Relaxed crystal structures

Ti5VFe4 (R-3m), relaxed in r2SCAN:
{"group": "R-3m", "cell": {"a": 4.209, "c": 25.923}, "sites": [["V", "3a", 0, 0, 0], ["Ti", "6c", 0, 0, 0.1032], ["Fe", "6c", 0, 0, 0.199], ["Ti", "6c", 0, 0, 0.2966], ["Fe", "6c", 0, 0, 0.4011], ["Ti", "3b", 0, 0, 0.5]]}

NaFe4As2 (R-3m), relaxed in r2SCAN:
{"group": "R-3m", "cell": {"a": 4.078, "c": 23.829}, "sites": [["Na", "3a", 0, 0, 0], ["Fe", "6c", 0, 0, 0.1427], ["Fe", "6c", 0, 0, 0.4501], ["As", "6c", 0, 0, 0.2485]]}
